Relaxed structures: amorphous Si58Al16Ti15B11 oxide

A learned potential made each cell by melting and quenching, and DFT then relaxed it at 0 K.

A cell of the glass, with its volume free (Al6B4O65Si20Ti5), relaxed in r2SCAN+rVV10:
100
Lattice="11.4108 0 0 0 11.4108 0 0 0 11.4108" pbc="T T T"
O 3.401 9.581 0.006
Si 8.407 8.236 0.14
O 10.859 1.137 0.155
O 8.406 9.89 0.195
Ti 7.387 11.305 0.194
O 9.329 3.372 0.376
O 4.697 4.195 0.642
Si 8.021 4.299 0.563
Al 1.883 8.972 0.68
O 8.571 5.737 0.962
O 3.826 0.996 1.111
O 0.81 10.268 1.076
Ti 4.572 7.415 1.278
Si 0.054 0.234 1.39
O 8.087 7.851 1.699
O 5.436 8.942 1.718
O 7.018 3.832 1.768
O 6.707 0.174 1.877
Ti 5.13 10.69 1.905
Si 5.549 4.492 2.016
O 2.713 7.788 1.988
O 1.239 1.176 2.062
B 8.254 6.535 2.061
O 5.442 6.114 2.165
Si 2.784 0.944 2.383
O 10.242 11.401 2.416
O 3.252 10.843 2.821
O 8.099 6.052 3.286
O 4.989 3.855 3.358
O 3.303 1.94 3.505
B 9.367 11.244 3.454
Si 2.438 7.493 3.644
O 8.6 10.124 3.608
O 0.866 7.17 3.832
O 5.445 10.384 3.896
O 3.272 6.208 4.247
O 9.203 0.84 4.368
Si 4.197 2.929 4.393
Al 3.753 10.232 4.431
O 2.976 8.727 4.476
Al 8.736 5.088 4.559
O 10.444 5.342 4.551
O 8.528 3.36 4.737
Ti 7.118 9.88 4.665
O 11.085 2.533 4.998
Si 9.508 2.201 5.137
Si 0.14 6.337 5.055
O 3.205 3.819 5.303
O 5.218 2.162 5.382
O 6.837 8.253 5.431
O 1.568 1.327 5.594
Si 2.905 5.373 5.613
O 3.326 11.178 5.761
B 0.594 2.204 5.942
O 1.336 5.583 5.883
O 7.88 5.688 5.988
O 7.393 10.922 6.019
O 10.904 7.41 6.067
B 2.347 0.46 6.328
Ti 7.303 7.103 6.745
O 9.343 1.736 6.834
Si 5.442 2.432 6.981
O 3.742 5.76 6.972
O 0.372 2.663 7.244
O 5.705 4.039 7.151
Al 7.902 0.534 7.315
O 10.499 9.624 7.3
Si 10.331 8.013 7.415
O 6.633 1.618 7.625
O 8.728 7.759 7.592
O 2.116 0.347 7.69
O 4.038 2.064 7.719
Si 4.956 5.237 7.918
Si 10.575 1.94 8.035
O 5.933 6.581 8.161
O 11.067 0.478 8.428
Si 3.044 1.207 8.646
Si 10.184 10.552 8.596
O 8.638 11.031 8.589
O 11.077 7.469 8.749
O 5 9.06 9.222
O 10.044 2.614 9.396
O 4.65 4.728 9.427
O 3.909 0.107 9.63
Al 5.806 7.583 9.711
O 2.544 2.056 9.92
O 10.733 9.788 9.899
Si 11.094 8.212 10.208
Si 4.432 10.092 10.278
O 5.366 2.336 10.439
O 7.323 7.802 10.457
Si 5.453 3.927 10.607
O 7.021 4.397 10.666
O 8.295 1.251 10.881
Al 3.915 1.556 10.897
Si 9.698 2.066 10.911
O 1.084 7.996 10.935
O 4.75 7.015 11.009
O 9.88 7.723 11.147
O 5.637 10.749 11.208

A cell of the glass, with its volume free (Al6B4O67Si21Ti5), relaxed in r2SCAN+rVV10:
103
Lattice="11.295 0 0 0 11.295 0 0 0 11.295" pbc="T T T"
O 2.557 3.585 0.137
Si 10.647 8.049 0.06
Si 3.163 5.092 0.196
O 7.65 5.777 0.319
O 0.725 7.188 0.266
O 4.937 10.234 0.301
O 4.728 5.179 0.546
O 7.496 9.967 0.476
O 2.342 10.184 0.551
Si 3.66 11.069 0.814
O 5.88 7.898 0.874
Si 6.098 9.47 1.146
Ti 6.097 6.163 1.182
O 2.306 5.852 1.336
O 1.137 1.736 1.394
O 5.788 2.649 1.36
B 1.06 6.421 1.351
O 9.823 8.082 1.442
O 3.786 0.064 2.392
O 0.191 6.259 2.393
O 5.86 9.802 2.726
Si 6.426 2.381 2.811
Si 10.295 7.339 2.809
O 0.55 10.957 2.773
Si 0.706 1.23 2.913
O 8.06 2.362 2.927
O 5.938 6.016 2.961
O 10.641 1.995 3.34
O 8.974 6.583 3.37
Si 4.999 11.015 3.443
O 5.973 0.993 3.49
O 5.888 3.523 3.843
O 10.898 8.358 3.852
O 1.875 1.671 4.004
Si 9.284 2.586 3.973
O 2.304 9.086 4.047
Al 0.635 9.72 3.965
O 9.456 4.179 4.163
Si 5.917 5.069 4.258
Si 8.797 5.573 4.615
O 2.154 6.53 4.939
O 4.453 10.731 4.918
Si 2.925 8.001 4.985
O 7.259 5.428 5.091
O 4.62 5.357 5.182
O 4.507 8.048 5.307
O 0.182 10.525 5.426
O 9.044 1.965 5.462
Si 2.125 2.163 5.519
O 2.544 3.717 5.532
O 9.618 6.175 5.868
B 1.482 6.799 6.118
Si 3.756 4.535 6.242
O 3.4 1.536 6.373
O 0.848 1.655 6.412
B 10.621 5.53 6.514
Al 3.899 11.115 6.501
O 2.067 8.038 6.564
Si 0.635 0.047 6.677
O 0.469 6.26 6.74
Si 5.266 8.513 6.689
O 6.443 9.63 6.694
Si 8.529 1.968 6.993
O 10.5 4.269 6.971
O 4.857 3.6 7.062
O 2.155 10.756 7.095
O 7.795 0.537 7.19
O 7.539 3.152 7.373
O 3.002 5.37 7.418
O 5.611 7.137 7.444
O 4.113 9.401 7.449
O 5.146 0.504 7.688
Si 6.6 10.915 7.72
Al 2.423 9.181 7.861
Al 4.191 2.179 8
O 10.998 11.055 7.966
O 9.743 2.048 8.148
Al 6.234 3.794 8.25
B 6.484 6.7 8.407
O 2.75 3.011 8.71
Ti 10.592 3.802 8.755
Si 2.406 4.629 8.777
O 6.506 5.388 8.83
O 0.819 4.772 8.995
O 7.403 7.48 9.012
O 6.949 10.362 9.185
Ti 10.58 0.799 9.397
O 5.323 2.738 9.389
O 9.252 4.711 9.459
O 1.949 9.109 9.458
O 3.077 5.555 9.937
Ti 8.365 6.222 10.02
O 1.112 0.321 10.133
O 0.035 2.472 10.078
O 9.169 0.127 10.248
O 9.752 7.356 10.223
Si 7.596 11.034 10.533
Si 1.336 10.051 10.597
O 6.789 1.057 10.841
Ti 1.682 2.074 11.048
O 11.15 9.535 10.964
Al 5.393 2.024 11.063
O 3.687 1.173 11.207

A cell of the glass, with its volume free (Al5B3O64Si20Ti6), relaxed in r2SCAN+rVV10:
98
Lattice="11.4576 0 0 0 11.4576 0 0 0 11.4576" pbc="T T T"
O 6.672 1.343 0.047
O 3.953 2.413 0.052
O 6.393 7.477 0.075
Si 11.176 5.386 0.337
O 0.83 8.373 0.267
O 1.373 5.248 0.409
O 3.218 7.394 0.36
O 10.439 4.029 0.821
O 7.388 5.218 0.999
Ti 8.652 3.9 1.109
B 6.649 1.869 1.277
Si 1.952 7.987 1.322
Si 6.891 6.705 1.421
O 4.942 9.347 1.374
O 10.691 6.455 1.506
Si 4.049 2.652 1.649
O 7.809 2.318 1.939
O 3.779 4.214 1.98
O 5.545 2.068 2.073
O 2.486 9.248 2.122
Ti 2.161 5.077 2.234
O 8.149 7.408 2.234
O 2.921 1.829 2.427
O 5.659 6.662 2.48
O 1.805 6.843 2.466
Si 3.963 9.618 2.643
O 1.396 0.085 2.66
B 2.7 0.511 2.708
Ti 9.588 6.588 2.928
O 9.039 4.886 2.985
O 3.81 11.188 2.985
O 1.199 4.268 3.417
Ti 7.311 1.909 3.841
O 4.463 8.638 3.828
Si 5.118 7.147 3.929
Si 0.603 0.046 4.075
O 10.821 1.039 4.245
O 7.372 0.15 4.255
O 4.004 6.054 4.393
O 8.747 2.67 4.532
O 0.133 10.019 4.523
O 6.08 2.867 4.712
Al 9.073 4.533 4.772
O 9.784 6.401 4.885
O 6.299 7.157 5.024
O 1.871 0.423 5.068
Al 0.943 4.04 5.167
O 10.65 4.01 5.333
Al 10.411 2.191 5.505
O 7.6 4.858 5.616
O 9.251 10.302 5.638
Si 7.727 10.796 5.642
O 6.806 9.495 5.844
B 1.917 1.51 5.861
O 0.859 2.403 5.858
O 2.299 4.759 5.904
Si 3.717 5.469 5.91
Si 6.406 3.852 6.004
Si 10.793 9.906 5.953
Si 6.88 7.954 6.314
O 10.859 8.327 6.283
O 5.003 4.581 6.378
Si 9.885 7.074 6.416
O 3.007 1.752 6.634
O 7.393 0.347 6.842
O 8.366 7.506 6.754
O 3.604 6.732 6.918
O 9.519 1.901 6.985
O 11.419 10.807 7.104
O 6.962 2.905 7.194
Si 8.013 1.691 7.493
O 10.546 6.119 7.584
O 5.944 7.708 7.614
O 3.764 9.215 7.768
Si 4.358 7.722 7.917
Si 2.832 1.547 8.232
O 1.309 1.291 8.627
O 3.75 0.273 8.664
Al 0.404 11.284 8.717
O 3.438 2.861 8.933
Si 11.315 6.511 8.992
Si 3.412 10.2 9.015
O 7.874 1.468 9.098
O 1.46 6.025 9.107
O 11.239 8.07 9.2
O 1.83 10.031 9.38
O 4.083 7.251 9.48
O 5.895 3.177 9.863
O 10.95 10.732 10.058
Si 4.321 3.275 10.185
O 4.423 9.777 10.228
Si 7.195 2.299 10.264
O 10.68 5.737 10.299
Ti 2.778 6.148 10.317
Al 0.367 9.278 10.289
O 3.899 4.81 10.515
O 8.299 3.263 10.938
Ti 4.826 8.398 11.304

A cell of the glass, with its volume free (Al6B4O65Si20Ti5), relaxed in r2SCAN+rVV10:
100
Lattice="11.1771 0 0 0 11.1771 0 0 0 11.1771" pbc="T T T"
Si 4.425 0.152 0.036
O 1.479 6.015 0.021
O 9.304 6.52 0.243
Si 9.384 8.129 0.288
Si 5.258 2.864 0.364
O 1.163 1.78 0.569
B 8.535 5.455 0.714
O 0.762 10.274 0.785
O 6.715 2.357 0.915
Si 0.429 3.178 0.935
Si 1.976 5.586 1.518
O 4.946 0.297 1.604
O 9.959 8.655 1.689
O 10.314 2.876 1.843
O 4.499 3.024 1.826
O 1.532 4.045 1.768
O 3.606 5.658 1.763
O 8.098 5.429 1.98
Si 10.949 9.906 2.002
O 10.139 0.027 2.357
O 1.294 6.526 2.636
Ti 6.365 1.974 2.652
Al 9.76 1.596 2.841
Ti 4.623 4.632 2.857
O 3.275 10.143 3.086
Si 4.767 10.727 3.053
O 7.978 1.363 3.151
O 0.712 9.389 3.231
O 6.415 3.651 3.324
O 5.926 9.698 3.359
Al 7.532 5.05 3.549
O 5.928 5.92 3.758
B 0.858 6.274 3.915
O 5.046 0.919 3.98
Si 1.942 10.043 3.994
O 10.921 5.55 4.145
O 3.58 4.375 4.259
O 1.597 0.365 4.49
O 9.973 1.603 4.624
O 4.105 7.52 4.652
Al 6.826 9.477 4.845
O 8.559 4.99 4.915
Al 8.408 0.852 5.017
O 1.571 6.734 4.985
Si 5.528 6.841 5.066
O 8.252 10.354 5.086
O 6.733 7.833 5.331
O 2.274 9.229 5.345
O 7.009 1.86 5.464
O 2.093 2.647 5.503
Si 10.074 5.123 5.487
Si 2.728 7.698 5.503
Si 3.316 3.67 5.701
Si 1.918 1.108 5.867
Ti 5.472 1.272 5.866
O 4.626 2.836 6.149
O 10.646 3.772 6.144
O 5.729 10.337 6.063
Al 10.408 2.117 6.247
O 5.206 5.937 6.395
O 3.275 0.522 6.611
O 10.301 6.228 6.671
O 2.912 4.73 6.829
O 0.591 1.048 6.852
O 8.992 1.362 6.995
O 3.08 7.343 7.051
Si 3.861 5.947 7.326
B 3.203 10.668 7.613
O 10.455 9.732 7.663
Si 5.892 10.328 7.689
O 6.502 0.698 7.829
O 2.055 10.139 7.942
Al 0.51 10.857 8.118
O 4.375 10.328 8.227
Si 8.075 1.124 8.343
Si 9.965 6.119 8.255
O 9.212 4.689 8.476
O 8.976 7.384 8.546
O 6.721 9.163 8.46
Ti 9.25 9.219 8.805
O 6.676 4.828 8.911
O 4.182 5.72 8.87
O 8.549 11.007 9.145
O 7.947 2.499 9.18
O 0.089 6.017 9.262
Si 8.057 4.11 9.409
O 0.522 0.422 9.651
Si 5.48 5.457 9.783
Ti 6.33 8.646 10.247
O 10.242 8.843 10.288
B 0.524 5.379 10.4
O 5.831 6.912 10.43
O 4.748 1.64 10.598
O 5.283 10.034 10.727
O 0.083 4.11 10.782
O 5.138 4.32 10.886
O 2.876 11.115 10.945
Si 1.283 0.318 11.049
O 8.221 4.463 10.982
O 7.861 8.721 11.129

A cell of the glass, with its volume free (Al6B4O65Si20Ti5), relaxed in r2SCAN+rVV10:
100
Lattice="11.1375 0 0 0 11.1375 0 0 0 11.1375" pbc="T T T"
Si 6.552 1.034 0.143
O 1.104 11.006 0.107
O 10.432 1.993 0.165
Ti 7.324 4.609 0.312
O 4.191 8.801 0.293
B 0.151 10.02 0.345
O 8.084 0.561 0.389
O 2.886 4.773 0.395
O 8.223 9.015 0.432
Si 0.723 1.358 0.58
O 8.553 3.357 0.632
B 9.527 2.494 1.072
O 7.956 6.088 1.149
O 6.123 7.713 1.149
O 5.855 4.211 1.209
Si 8.633 10.359 1.172
O 10.276 10.437 1.159
B 4.944 8.418 1.386
Ti 2.231 3.539 1.494
O 5.971 1.691 1.56
O 1.071 1.87 2.095
O 3.714 2.898 2.243
Si 5.334 3.027 2.236
O 9.7 2.27 2.42
O 1.144 4.672 2.357
Al 6.975 6.898 2.468
O 4.61 8.734 2.633
O 8.133 10.58 2.675
O 1.775 9.73 2.957
O 5.769 6.07 3.308
O 10.694 8.405 3.267
O 8.216 7.555 3.399
Al 3.362 9.37 3.59
Ti 10.962 1.907 3.707
O 10.239 5.825 3.665
O 5.616 3.526 3.776
Si 0.486 5.015 3.799
Si 0.427 9.649 3.803
O 10.65 11.018 3.783
Si 9.689 7.325 3.928
Al 8.862 11.048 4.14
O 3.687 11.037 4.207
B 2.673 0.643 4.423
O 0.167 3.531 4.396
Si 5.482 5.029 4.458
O 1.64 1.325 4.62
O 1.544 5.971 4.566
O 9.139 1.526 4.902
O 3.151 8.157 4.889
O 4.037 5.494 5.128
Si 2.853 6.591 5.275
O 8.292 9.996 5.35
O 0.765 9.439 5.401
O 9.651 7.636 5.529
O 6.588 5.143 5.646
O 7.11 7.776 6.146
Si 8.496 8.626 6.108
Si 8.953 1.823 6.525
Si 6.914 6.286 6.728
Ti 1.949 9.035 6.664
O 9.934 3.053 6.842
O 2.346 6.997 6.819
O 2.979 10.507 6.85
O 7.493 2.13 7.089
O 0.745 4.727 7.136
O 9.589 0.515 7.281
O 8.231 5.898 7.572
O 8.982 9.03 7.632
O 5.019 0.951 7.686
O 5.642 6.404 7.733
Si 10.886 3.747 7.911
Al 1.144 6.226 7.864
Si 3.755 0.099 8.087
O 10.684 6.954 8.087
O 1.012 8.958 8.181
Al 6.568 1.343 8.341
Si 8.891 10.573 8.256
O 7.409 10.961 8.646
O 0.631 2.659 8.731
Si 9.402 6.105 8.651
O 2.717 1.094 8.854
O 9.957 4.614 8.997
O 4.117 9.951 9.039
O 3.065 3.793 9.156
Si 2.116 2.488 9.316
Si 5.613 6.676 9.303
Ti 10.66 8.618 9.278
O 1.679 6.038 9.485
O 9.931 10.274 9.475
O 6.055 8.243 9.717
O 9.053 7.171 9.849
O 4.222 6.189 9.86
O 6.442 2.04 10.012
Si 2.942 5.223 9.986
O 6.822 5.898 10.077
Si 5.045 9.52 10.262
O 0.261 8.774 10.917
O 1.859 2.35 10.978
Al 7.63 7.507 10.997
O 5.732 10.788 10.965

A cell of the glass, with its volume free (Al4B4O64Si20Ti6), relaxed in r2SCAN+rVV10:
98
Lattice="10.8573 0 0 0 10.8573 0 0 0 10.8573" pbc="T T T"
Ti 7.951 1.419 0.382
Si 2.751 5.522 0.364
O 0.656 2.536 0.512
O 7.41 5.458 0.521
O 9.868 8.387 0.586
O 9.751 0.468 0.737
O 5.706 8.388 0.868
O 8.378 2.978 1.133
Ti 2.341 2.769 1.244
O 3.381 4.269 1.177
Si 8.556 4.582 1.248
O 10.059 5.096 1.248
O 1.597 6.195 1.309
O 1.329 10.025 1.291
O 6.793 0.684 1.553
Al 10.256 9.77 1.568
O 4.255 10.704 1.876
Si 0.491 5.374 2.212
Si 5.732 8.117 2.47
Al 2.603 10.727 2.474
Si 5.67 0.091 2.618
O 1.245 3.977 2.638
O 2.281 1.632 2.702
O 7.914 4.79 2.831
O 6.829 6.933 2.794
O 9.4 9.623 3.04
B 6.748 5.644 3.113
O 4.302 7.631 3.068
O 6.215 9.504 3.161
O 10.815 0.803 3.464
O 10.774 6.178 3.499
O 9.88 3.289 3.613
Ti 0.656 2.434 3.739
O 5.772 4.965 3.715
O 5.47 1.081 3.875
O 2.527 9.947 4.001
Si 8.477 3.791 4.117
Si 9.81 10.592 4.248
O 7.457 2.721 4.653
Ti 3.471 7.483 4.706
O 1.69 7.398 4.861
Si 0.409 6.434 5.041
O 8.704 0.479 5.114
O 4.416 3.168 5.114
Si 5.011 4.667 5.131
O 8.566 4.953 5.235
O 10.808 9.751 5.213
Si 4.896 1.624 5.289
O 3.912 5.822 5.293
O 0.954 2.464 5.517
Si 2.982 10.133 5.539
O 0.862 5.013 5.631
O 3.652 0.726 5.747
O 3.974 8.847 5.801
Al 7.753 1.609 6.043
O 10.223 7.069 6.098
O 6.095 4.804 6.322
B 0.464 10.156 6.402
O 6.01 1.435 6.484
Si 0.917 3.716 6.581
Si 7.674 4.757 6.583
O 1.796 10.091 6.644
O 8.522 8.764 7.088
O 8.042 3.236 7.193
Si 9.185 7.285 7.316
O 2.315 3.751 7.387
O 8.098 6.09 7.384
O 10.489 10.627 7.375
O 7.978 0.539 7.621
O 10.604 3.659 7.652
Si 9.007 10.149 7.811
O 3.901 5.73 8.202
Ti 6.202 0.899 8.563
Al 9.21 3.305 8.581
Si 3.029 4.434 8.632
O 9.858 7.277 8.808
O 4.422 1.103 8.85
O 5.173 7.938 8.98
O 4.08 3.368 9.238
O 6.233 5.532 9.341
Si 4.866 6.397 9.318
O 9.223 9.747 9.373
O 9.559 1.943 9.643
O 8.428 4.492 9.566
O 6.341 10.262 9.551
B 3.897 2.073 9.659
O 6.91 1.968 9.831
O 0.908 8.725 9.761
O 1.011 0.425 9.893
O 2.043 4.91 9.859
Si 10.148 8.472 9.871
B 7.351 5.169 10.02
Ti 5.04 9.198 10.259
O 3.277 9.717 10.292
Si 1.711 9.927 10.472
Si 10.748 1.365 10.578
O 3.988 6.447 10.723
O 3.255 1.809 10.832
